Relaxed crystal structures

Ca2Pd4Sn3 (Cmce), relaxed in r2SCAN:
{"group": "Cmce", "cell": {"a": 6.13, "b": 16.363, "c": 7.443}, "sites": [["Ca", "8f", 0, 0.0992, 0.4115], ["Pd", "8e", 0.25, 0.4276, 0.25], ["Pd", "8f", 0, 0.1691, 0.0163], ["Sn", "4a", 0, 0, 0], ["Sn", "8e", 0.25, 0.2608, 0.25]]}

Sn2SbO6 (P42/mnm), relaxed in r2SCAN:
{"group": "P4_2/mnm", "cell": {"a": 4.816, "c": 9.77}, "sites": [["Sb", "2a", 0, 0, 0], ["Sn", "4e", 0, 0, 0.3334], ["O", "4f", 0.3066, 0.3066, 0], ["O", "8j", 0.3061, 0.3061, 0.3323]]}

Ba3LaSn4O12 (Im-3m), relaxed in r2SCAN:
{"group": "Im-3m", "cell": {"a": 8.319}, "sites": [["Ba", "6b", 0, 0.5, 0.5], ["La", "2a", 0, 0, 0], ["Sn", "8c", 0.25, 0.25, 0.25], ["O", "24h", 0, 0.2427, 0.2427]]}

Na4Li7MgSn4 (P-43m), relaxed in r2SCAN:
{"group": "P-43m", "cell": {"a": 6.921}, "sites": [["Mg", "1a", 0, 0, 0], ["Li", "1b", 0.5, 0.5, 0.5], ["Li", "3c", 0, 0.5, 0.5], ["Li", "3d", 0.5, 0, 0], ["Sn", "4e", 0.2499, 0.2499, 0.2499], ["Na", "4e", 0.7424, 0.7424, 0.7424]]}

Na4Li8Sn3Sb (Pm-3m), relaxed in r2SCAN:
{"group": "Pm-3m", "cell": {"a": 6.873}, "sites": [["Sb", "1a", 0, 0, 0], ["Sn", "3c", 0, 0.5, 0.5], ["Na", "1b", 0.5, 0.5, 0.5], ["Na", "3d", 0.5, 0, 0], ["Li", "8g", 0.2456, 0.2456, 0.2456]]}

Na2Li10Sn3Sb (P4/mmm), relaxed in r2SCAN:
{"group": "P4/mmm", "cell": {"a": 6.735, "c": 6.708}, "sites": [["Sb", "1a", 0, 0, 0], ["Sn", "1c", 0.5, 0.5, 0], ["Sn", "2e", 0, 0.5, 0.5], ["Na", "2f", 0, 0.5, 0], ["Li", "1b", 0, 0, 0.5], ["Li", "1d", 0.5, 0.5, 0.5], ["Li", "8r", 0.2455, 0.2455, 0.2548]]}

Na4Li8Sn3Bi (Pm-3m), relaxed in r2SCAN:
{"group": "Pm-3m", "cell": {"a": 6.911}, "sites": [["Bi", "1a", 0, 0, 0], ["Sn", "3c", 0, 0.5, 0.5], ["Na", "1b", 0.5, 0.5, 0.5], ["Na", "3d", 0.5, 0, 0], ["Li", "8g", 0.2496, 0.2496, 0.2496]]}

Na4Li8Sn3P (Pm-3m), relaxed in r2SCAN:
{"group": "Pm-3m", "cell": {"a": 6.737}, "sites": [["P", "1a", 0, 0, 0], ["Sn", "3c", 0, 0.5, 0.5], ["Na", "1b", 0.5, 0.5, 0.5], ["Na", "3d", 0.5, 0, 0], ["Li", "8g", 0.2317, 0.2317, 0.2317]]}

Na4Li8Sn3Sb (R3m), relaxed in r2SCAN:
{"group": "R3m", "cell": {"a": 4.878, "c": 48.327}, "sites": [["Sn", "3a", 0, 0, 0], ["Sn", "3a", 0, 0, 0.06], ["Li", "3a", 0, 0, 0.1223], ["Na", "3a", 0, 0, 0.1796], ["Sb", "3a", 0, 0, 0.2502], ["Li", "3a", 0, 0, 0.3128], ["Li", "3a", 0, 0, 0.3697], ["Na", "3a", 0, 0, 0.431], ["Li", "3a", 0, 0, 0.4875], ["Li", "3a", 0, 0, 0.5722], ["Na", "3a", 0, 0, 0.6321], ["Li", "3a", 0, 0, 0.6923], ["Li", "3a", 0, 0, 0.7494], ["Sn", "3a", 0, 0, 0.8104], ["Na", "3a", 0, 0, 0.8771], ["Li", "3a", 0, 0, 0.9395]]}

Na4Li8Sn3Sb (P63mc), relaxed in r2SCAN:
{"group": "P6_3mc", "cell": {"a": 4.872, "c": 33.722}, "sites": [["Sn", "2b", "1/3", "2/3", 0], ["Sn", "2b", "1/3", "2/3", 0.088], ["Sn", "2b", "1/3", "2/3", 0.7046], ["Sb", "2b", "1/3", "2/3", 0.3544], ["Li", "2b", "1/3", "2/3", 0.5366], ["Li", "2b", "1/3", "2/3", 0.6203], ["Li", "2b", "1/3", "2/3", 0.1743], ["Li", "2a", 0, 0, 0.0641], ["Li", "2a", 0, 0, 0.1432], ["Li", "2a", 0, 0, 0.2196], ["Li", "2a", 0, 0, 0.3536], ["Li", "2a", 0, 0, 0.4856], ["Na", "2b", "1/3", "2/3", 0.258], ["Na", "2b", "1/3", "2/3", 0.8049], ["Na", "2b", "1/3", "2/3", 0.8995], ["Na", "2b", "1/3", "2/3", 0.4491]]}

Na4Li8Sn3Sb (I4/mmm), relaxed in r2SCAN:
{"group": "I4/mmm", "cell": {"a": 6.831, "c": 13.91}, "sites": [["Sb", "2a", 0, 0, 0], ["Sn", "2b", 0, 0, 0.5], ["Sn", "4d", 0, 0.5, 0.25], ["Na", "4c", 0, 0.5, 0], ["Na", "4e", 0, 0, 0.2533], ["Li", "16m", 0.2478, 0.2478, 0.1218]]}
